Relaxed structures: amorphous Hf64Si27Zr9 oxynitride with 6% N

A learned potential made each cell by melting and quenching, and DFT then relaxed it at 0 K.

A cell of the glass, with its volume free (Hf22N4O62Si9Zr3), relaxed in r2SCAN+rVV10:
100
Lattice="10.9583 0 0 0 10.9583 0 0 0 10.9583" pbc="T T T"
Hf 6.116 1.903 0.215
Si 3.529 3.956 0.304
Hf 3.843 10.484 0.385
Hf 8.094 4.778 0.657
N 4.438 8.461 0.676
O 7.473 9.262 0.804
Hf 0.382 2.694 1.048
O 10.604 9.797 1.028
O 6.854 6.196 1.107
O 2.028 7.33 1.39
O 4.777 1.094 1.499
O 7.094 3.124 1.524
Hf 8.83 10.641 1.521
O 9.553 3.822 1.693
Hf 6.184 7.94 1.7
O 1.045 4.42 1.799
O 3.669 3.84 1.915
O 2.606 10.202 2.017
N 10.104 1.277 2.158
O 9.944 6.963 2.297
O 1.743 1.87 2.4
Hf 0.825 6.188 2.406
O 7.428 0.731 2.594
Hf 3.259 8.408 2.744
Hf 0.84 10.941 2.702
Hf 8.535 2.451 2.835
O 5.052 9.532 2.874
O 4.678 6.97 3.065
O 0.642 8.752 3.231
Si 10.076 8.227 3.315
O 9.104 9.554 3.301
Zr 5.523 0.38 3.52
Hf 3.294 2.719 3.481
O 7.086 7.894 3.56
O 5.509 2.497 3.784
O 3.597 0.787 4.143
O 1.844 6.531 4.089
O 6.861 4.866 4.201
O 1.005 0.176 4.619
Hf 5.902 6.56 4.583
O 8.611 2.757 4.775
Si 5.862 3.715 4.778
O 4.378 4.47 4.764
O 9.58 7.552 4.757
O 2.982 8.777 4.788
Hf 7.8 9.209 5.017
O 6.625 10.716 5.073
O 2.274 3.307 5.227
Si 1.974 7.574 5.345
Zr 2.566 10.803 5.825
O 0.7 8.429 5.909
O 10.78 3.314 6.138
O 6.823 7.824 6.066
Si 9.349 2.549 6.176
O 6.23 3.282 6.266
O 4.917 6.369 6.341
Si 10.151 7.967 6.258
O 9.708 0.986 6.388
Si 1.332 2.883 6.485
O 4.138 0.807 6.645
Hf 3.417 4.9 6.604
N 9.227 9.331 6.596
N 2.374 6.704 6.721
O 1.536 1.371 7.078
O 9.981 6.781 7.312
O 2.699 9.442 7.389
Si 9.674 10.704 7.425
O 8.557 3.031 7.529
O 1.965 3.709 7.743
Hf 5.87 7.464 7.815
Si 2.498 7.918 7.915
Hf 6.429 3.878 8.135
O 4.577 4.463 8.095
O 7.174 5.796 8.122
O 6.023 9.596 8.085
Hf 5.027 0.401 8.281
O 8.447 0.18 8.449
O 0.028 10.727 8.416
O 3.965 7.567 8.688
O 6.297 1.864 8.833
Zr 8.9 6.896 9
O 1.385 7.748 9.123
Hf 1.678 1.79 9.233
Hf 8.791 2.07 9.324
O 3.42 0.776 9.486
O 7.071 7.81 9.477
O 9.434 8.824 9.652
Hf 7.423 9.763 9.717
O 10.595 2.585 9.905
O 7.626 3.574 10.008
Hf 0.426 9.684 10.126
O 9.391 5.706 10.412
O 2.386 9.447 10.439
O 5.699 10.822 10.359
O 4.86 3.292 10.6
Hf 3.058 7.4 10.588
O 2.204 3.076 10.723
O 1.011 0.677 10.765
O 3.372 5.472 10.761
O 8.119 0.821 10.852

A cell of the glass, with its volume free (Hf22N4O62Si9Zr3), relaxed in r2SCAN+rVV10:
100
Lattice="10.6931 0 0 0 10.6931 0 0 0 10.6931" pbc="T T T"
O 10.202 1.993 0.13
O 0.603 7.328 0.062
O 2.286 9.291 0.068
Si 6.281 1.912 0.313
O 5.427 0.485 0.424
O 8.57 7.354 0.507
O 6.554 8.687 0.598
Hf 6.696 6.537 0.678
O 3.154 4.45 0.792
O 1.029 0.507 0.941
Hf 10.01 6.08 0.964
O 3.096 2.084 1.142
Si 3.583 6.042 1.096
Hf 0.464 9.089 1.088
O 7.729 4.821 1.231
Si 5.605 9.786 1.262
O 9.458 10.44 1.744
Hf 2.822 0.038 1.784
O 6.773 2.317 1.779
O 4.215 9.198 1.77
Si 2.528 3.413 1.911
N 5.01 6.261 2.017
O 2.361 6.524 2.047
Hf 8.164 8.947 2.018
O 0.918 3.567 2.085
Hf 10.433 1.565 2.331
Si 7.625 3.606 2.322
O 9.991 7.971 2.397
O 6.505 10.173 2.568
O 9.031 2.945 2.718
O 7.446 7.158 2.808
N 1.727 9.201 2.769
O 10.101 5.587 2.988
O 1.602 1.203 3.213
O 2.982 3.755 3.439
Hf 3.147 7.801 3.445
O 6.766 4.158 3.625
O 3.602 0.144 3.732
Hf 6.085 6.121 3.906
Hf 0.951 4.766 3.997
Hf 9.343 7.148 4.213
O 8.356 9.101 4.205
N 10.113 0.647 4.32
O 5.097 1.873 4.407
O 5.038 8.472 4.372
Hf 5.476 10.523 4.414
O 1.974 6.412 4.491
Hf 1.203 10.069 4.585
O 7.355 0.699 4.73
Hf 2.983 2.016 4.688
Si 8.738 10.544 4.878
O 0.863 3.05 4.975
O 7.769 6.174 5.115
O 10.686 8.406 5.158
Hf 6.724 2.644 5.341
O 4.61 6.246 5.266
O 2.564 8.621 5.376
O 10.323 5.803 5.549
O 8.732 3.064 5.715
N 1.781 0.784 6.105
Zr 10.476 1.872 6.17
O 3.65 3.067 6.208
Hf 1.218 7.129 6.339
O 4.631 10.377 6.275
O 6.198 4.311 6.48
Hf 4.415 8.285 6.486
O 9.134 10.621 6.474
O 1.859 4.908 6.575
Hf 8.543 4.992 6.625
Hf 3.952 4.939 6.714
O 6.551 1.766 7.059
O 6.183 7.896 7.213
O 3.161 6.901 7.375
Hf 3.197 0.384 7.641
O 10.308 3.911 7.584
O 8.559 6.687 7.637
O 0.733 8.697 7.738
Si 1.008 4.728 7.973
Hf 9.753 9.695 8.143
O 3.438 9.218 8.231
O 0.809 6.292 8.31
Si 7.334 7.525 8.299
O 10.274 1.264 8.403
Hf 6.075 3.113 8.361
O 7.84 4.128 8.403
O 4.363 4.326 8.55
O 4.362 1.689 8.57
O 8.084 8.908 8.751
O 1.716 3.825 9.077
O 1.987 1.164 9.342
Zr 2.229 7.833 9.336
Zr 9.296 3.117 9.373
O 6.587 6.614 9.428
Hf 3.319 2.905 9.789
O 7.439 1.987 9.854
Si 0.472 0.897 10.002
O 10.492 10.065 9.954
O 9.963 4.674 10.308
O 3.574 6.716 10.323
O 5.315 3.084 10.458

A cell of the glass, with its volume free (Hf22N4O64Si10Zr3), relaxed in r2SCAN+rVV10:
103
Lattice="10.9857 0 0 0 10.9857 0 0 0 10.9857" pbc="T T T"
O 6.493 4.881 0.053
O 10.672 7.382 0.126
Hf 4.644 3.88 0.301
O 2.171 8.448 0.302
O 1.045 5.176 0.5
O 9.1 1.387 0.598
Hf 0.435 9.406 0.563
Si 1.221 3.59 0.653
Hf 2.832 6.531 0.817
O 7.456 8.594 0.879
O 3.237 0.755 0.98
Hf 8.224 10.64 0.969
O 8.585 6.196 1.134
O 0.851 0.272 1.203
Zr 5.292 0.877 1.363
Hf 7.964 4.357 1.436
O 4.847 9.689 1.521
O 10.011 4.15 1.787
O 3.774 4.998 1.837
Hf 10.69 6.248 1.849
O 5.998 3.231 2.033
O 1.289 2.904 2.153
O 7.028 0.595 2.424
O 10.736 8.451 2.422
O 3.874 7.477 2.483
O 1.57 6.384 2.553
Si 3.917 9.089 2.761
O 2.467 9.838 2.822
O 9.269 10.553 2.771
Hf 2.236 0.809 2.869
O 4.264 1.265 3.18
Si 9.66 9.121 3.426
O 7.217 4.864 3.452
Hf 10.819 3.482 3.578
O 8.387 8.155 3.555
Si 5.965 3.672 3.663
O 9.857 5.721 3.749
O 9.024 2.62 3.811
Hf 3.152 5.726 3.781
Zr 8.08 0.737 4.184
O 4.653 4.399 4.234
O 4.64 9.561 4.154
O 0.703 1.622 4.312
Hf 8.165 6.459 4.541
O 1.487 4.565 4.559
N 6.56 2.439 4.69
O 10.009 9.676 4.932
O 2.813 0.702 5.085
Hf 4.993 0.776 5.089
O 6.731 10.759 5.127
N 3.407 7.096 5.249
Hf 8.281 3.38 5.686
O 10.365 3.699 5.662
O 0.634 7.809 5.683
Si 1.505 1.389 5.774
O 6.543 7.544 5.805
Hf 4.788 8.457 5.875
Si 0.892 4.212 6.1
Si 10.327 8.59 6.124
O 7.948 5.267 6.188
O 9.079 7.563 6.226
O 8.77 1.376 6.279
N 1.792 2.854 6.602
O 4.818 1.992 6.817
Hf 2.067 7.01 6.829
O 4.733 10.405 6.784
O 0.802 0.417 6.875
O 0.778 5.471 7.042
O 3.368 5.128 7.282
O 2.032 9.132 7.463
Hf 7.572 7.246 7.587
O 10.398 9.35 7.578
Hf 3.528 3.162 7.7
Si 8.3 1.491 7.835
O 7.784 3.081 7.751
O 4.253 7.901 7.778
Si 0.818 10.154 7.903
O 6.18 5.956 8.098
O 7.065 0.594 8.272
Hf 5.073 0.535 8.377
Hf 4.265 6.071 8.774
O 3.227 1.482 8.874
O 9.512 1.549 8.936
O 2.259 6.938 8.925
O 5.071 3.947 9.035
Zr 7.16 4.506 9.127
O 8.518 6.157 9.102
O 7.205 8.409 9.214
Hf 2.87 8.783 9.351
O 4.449 10.06 9.593
N 1.203 10.317 9.569
Si 9.617 2.293 10.389
O 3.484 5.255 10.394
Hf 1.988 1.083 10.515
O 8.641 3.605 10.463
O 4.419 7.535 10.472
O 0.254 2.618 10.605
Hf 8.743 7.616 10.621
O 5.245 2.046 10.754
Hf 5.811 8.967 10.761
O 9.544 9.603 10.772
O 6.551 10.871 10.909
O 2.604 3.055 10.959

A cell of the glass, with its volume free (Hf22N4O62Si9Zr3), relaxed in r2SCAN+rVV10:
100
Lattice="10.9007 0 0 0 10.9007 0 0 0 10.9007" pbc="T T T"
O 2.794 2.204 0.106
N 0.167 1.197 0.343
Hf 7.14 2.772 0.305
O 5.037 3.015 0.326
O 7.712 10.155 0.358
O 5.535 8.703 0.535
O 2.965 8.128 0.774
Hf 1.04 2.905 0.898
Hf 9.474 0.067 0.989
O 4.726 5.783 1.13
Zr 10.851 6.093 1.291
O 9.367 7.839 1.332
O 10.436 4.045 1.636
O 1.893 5.474 1.584
O 3.837 10.854 1.708
N 8.587 1.821 1.791
O 6.96 6.8 1.801
O 6.047 1.62 2.043
Zr 3.998 1.898 1.989
O 7.223 4.187 1.983
Hf 4.254 8.982 2.071
Si 8.33 7.256 2.474
O 2.105 2.756 2.597
Hf 5.715 5.23 2.743
O 10.216 10.238 2.682
Si 7.366 1.326 2.906
O 9.317 5.909 2.894
O 0.883 7.252 2.949
Hf 9.005 3.709 2.959
Si 2.223 6.257 2.966
O 4.483 3.743 3.257
O 3.591 7.091 3.297
O 7.444 10.78 3.562
O 5.493 8.735 3.777
N 8.402 7.983 4.022
O 3.621 1.438 4.115
O 7.585 2.459 4.106
O 3.117 9.662 4.055
O 2.007 5.269 4.233
Si 10.615 10.611 4.161
O 1.142 0.513 4.277
Hf 10.391 7.56 4.374
Hf 2.873 3.513 4.461
O 10.153 3.545 4.538
O 6.484 5.826 4.475
Si 2.737 0.199 4.643
Zr 6.964 9.464 5.022
O 9.77 0.718 5.112
O 10.814 9.309 5.12
Hf 3.952 8.092 5.211
Hf 7.894 6.207 5.739
O 10.046 6.203 5.71
Hf 8.346 2.051 5.945
O 1.529 2.778 5.901
O 2.127 8.016 6.088
O 8.387 4.24 6.205
O 2.566 0.339 6.267
O 3.774 3.946 6.318
O 7.432 0.22 6.433
Hf 10.765 4.306 6.371
O 5.244 9.171 6.356
Hf 0.544 1.046 6.492
O 7.558 8.093 6.505
O 4.917 1.307 6.618
O 4.498 6.717 6.596
O 10.042 2.385 7.079
O 1.473 5.244 7.141
Hf 3.342 2.177 7.283
O 7.116 2.538 7.514
O 6.982 5.925 7.562
Hf 1.109 8.455 7.703
O 0.275 10.337 7.701
Hf 3.305 5.549 7.766
Hf 6.003 7.812 7.837
Hf 6.161 0.76 8.048
O 9.814 4.798 8.211
O 10.315 7.699 8.245
O 1.545 1.59 8.319
Hf 7.775 4.224 8.281
O 2.318 7.141 8.942
O 4.351 1.507 9.037
O 3.571 3.864 8.951
O 5.998 9.77 8.975
O 4.851 6.664 9.127
Hf 0.821 0.205 9.598
O 1.955 9.436 9.55
N 7.392 7.824 9.739
O 6.921 1.45 9.827
Si 10.081 4.483 9.787
Si 3.991 2.734 10.038
O 8.9 3.374 10.014
O 6.71 4.593 10.017
Hf 9.47 7.959 10.003
O 0.687 4.21 10.236
O 10.106 9.895 10.164
Si 2.096 7.977 10.361
Si 6.688 9.255 10.417
O 9.559 5.853 10.544
Hf 6.016 6.364 10.707
O 0.603 7.528 10.831

A cell of the glass, with its volume free (Hf22N4O62Si9Zr3), relaxed in r2SCAN+rVV10:
100
Lattice="11.0676 0 0 0 11.0676 0 0 0 11.0676" pbc="T T T"
Zr 4.621 0.494 0.232
O 2.248 4.479 0.197
Hf 6.72 4.868 0.209
O 4.706 4.814 0.399
Si 2.252 8.669 0.383
Hf 0.565 3.368 0.554
O 3.483 7.582 0.62
O 10.166 7.665 0.562
O 6.165 1.546 0.704
O 6.428 6.843 0.805
Hf 8.26 8.017 1.239
Hf 1.423 0.192 1.403
O 4.934 9.833 1.365
O 10.564 10.991 1.502
O 3.359 1.234 1.605
O 7.505 3.681 1.611
Hf 3.204 5.574 1.64
O 1.428 9 1.757
O 1.025 2.163 2.147
O 10.596 4.342 2.054
O 1.424 6.301 2.238
O 8.171 0.236 2.311
N 8.383 6.435 2.538
Hf 6.912 1.704 2.564
O 9.451 8.976 2.642
Hf 0.122 7.752 2.737
O 6.666 8.765 2.736
Si 9.555 10.629 2.685
O 2.708 4.071 2.851
Si 5.407 9.834 2.94
Hf 8.791 4.464 3.031
O 4.873 5.691 3.053
O 1.907 0.111 3.373
O 5.755 0.27 3.41
Zr 2.771 2.024 3.356
O 5.174 2.842 3.613
Hf 6.662 6.893 3.562
Hf 0.833 4.6 3.77
O 8.209 2.567 3.912
O 4.216 9.275 3.9
Si 5.387 4.438 3.996
O 6.944 4.863 4.174
O 10.751 6.422 4.191
O 10.1 10.843 4.178
O 1.132 8.544 4.483
O 10.019 4.112 4.68
O 1.492 2.921 4.8
Hf 2.579 9.98 4.854
O 1.994 5.717 4.988
O 3.465 1.024 5.234
O 6.943 7.614 5.273
O 4.697 4.409 5.443
Hf 0.628 7.012 5.84
Si 10.344 10.929 5.77
Hf 4.833 2.343 5.9
Hf 8.925 2.853 5.864
O 0.829 0.318 5.952
O 9.276 0.964 6.28
O 6.856 2.528 6.297
O 4.212 6.993 6.323
O 10.174 9.498 6.555
Hf 1.516 2.131 6.68
Hf 3.217 5.351 6.705
O 2.905 9.551 6.74
O 10.811 3.022 6.943
O 3.312 3.174 6.917
O 9.997 6.963 6.901
Hf 5.962 7.551 7
O 5.712 9.672 7.234
O 1.275 5.741 7.328
O 6.787 5.754 7.377
O 5.118 1.303 7.646
Si 9.542 8.355 7.56
O 7.961 8.523 7.742
O 8.412 3.717 7.905
Hf 4.072 10.605 7.935
O 2.236 0.733 8.232
Hf 6.869 2.143 8.316
Zr 10.995 4.336 8.59
Si 7.33 4.857 8.556
O 3.771 5.495 8.609
N 1.689 3.279 8.902
Hf 6.952 9.808 8.947
O 7.71 0.538 8.964
O 5.723 7.725 9.099
O 10.164 8.511 9.068
N 6.143 3.8 9.381
Si 2.107 1.758 9.487
O 10.881 5.998 9.693
N 4.978 10.183 9.73
Hf 3.795 4.041 9.797
O 7.966 5.582 9.871
O 3.68 1.923 10.009
Si 10.876 7.51 10.144
O 10.287 3.419 10.232
O 1.337 8.025 10.311
O 1.173 1.429 10.768
O 7.318 9.089 10.843
Hf 5.33 8.297 10.895
O 2.622 10.204 11.062

A cell of the glass, with its volume free (Hf21N4O60Si9Zr3), relaxed in r2SCAN+rVV10:
97
Lattice="10.6214 0 0 0 10.6214 0 0 0 10.6214" pbc="T T T"
Zr 8.96 3.594 0.018
O 0.331 10.609 0.113
Hf 7.156 8.769 0.154
Si 1.316 9.295 0.178
Hf 5.866 4.645 0.268
Hf 1.186 6.16 0.44
O 5.613 0.465 0.603
O 0.358 8.064 0.708
O 4.495 3.379 0.816
O 2.674 9.378 1.038
Hf 2.644 2.854 1.124
O 8.144 10.146 1.168
O 7.984 7.408 1.291
O 7.461 4.095 1.363
Hf 3.972 7.91 1.477
O 5.385 6.217 1.588
Hf 9.832 0.769 1.65
O 9.901 3.006 1.82
O 5.871 8.86 1.999
O 1.265 1.257 2.115
O 10.508 5.635 2.096
O 2.369 6.773 2.177
Hf 6.55 0.325 2.355
Zr 9.673 7.608 2.617
O 1.662 3.874 2.653
Si 0.098 4.138 2.763
O 10.281 9.755 2.848
O 3.573 1.911 2.926
O 6.411 2.223 2.878
Hf 6.61 7.157 3.086
O 8.497 1.053 3.198
Si 2.251 1.071 3.372
O 8.076 5.869 3.375
Hf 7.549 3.932 3.489
O 3.965 8.164 3.605
O 8.104 8.59 3.727
O 2.689 10.214 3.849
O 5.733 4.256 4.055
N 5.449 0.098 4.237
O 9.941 3.928 4.191
Hf 2.241 6.994 4.233
N 0.129 7.174 4.337
Si 4.147 9.645 4.322
Hf 5.033 2.382 4.417
Hf 9.048 10.238 4.479
O 1.627 1.685 4.709
O 5.922 7.087 4.918
O 3.073 5.54 5.159
O 10.034 1.272 5.628
O 3.544 3.013 5.573
O 7.728 3.56 5.608
Si 0.172 7.857 5.89
O 4.181 9.399 5.941
O 10.127 9.373 5.957
Si 0.989 1.317 6.107
Zr 9.569 3.253 6.114
N 1.831 7.974 6.138
O 7.807 10.456 6.055
Si 3.567 4.452 6.245
O 5.846 1.951 6.387
Hf 5.846 10.56 6.592
O 5.109 4.814 6.723
Hf 5.875 6.802 6.785
O 1.692 0.223 7.063
O 9.708 7.394 7.089
O 0.866 2.518 7.216
O 6.658 8.597 7.209
O 7.473 5.747 7.301
Hf 6.665 3.71 7.536
O 10.02 4.653 7.49
Hf 2.807 9.099 7.457
Hf 8.609 9.201 7.512
O 2.736 4.531 7.611
O 8.338 2.404 7.898
O 4.109 7.515 7.884
O 4.444 10.586 8.161
O 9.68 0.166 8.406
Hf 1.122 4.316 8.636
Hf 9.109 6.137 8.628
O 7.184 0.041 8.692
Si 8.412 1.103 8.889
Hf 1.066 1.017 9.029
O 0.852 6.299 8.972
O 5.679 2.917 9.109
O 8.348 8.007 9.246
O 1.728 9.353 9.199
O 5.36 5.823 9.299
O 7.634 4.568 9.423
Si 4.394 7.086 9.418
O 0.095 2.701 9.63
Hf 4.701 1.262 9.676
N 2.718 1.605 10.027
O 5.177 8.275 10.231
O 9.919 5.298 10.345
O 3.112 6.915 10.387
O 8.561 1.566 10.454
O 1.943 4.367 10.563
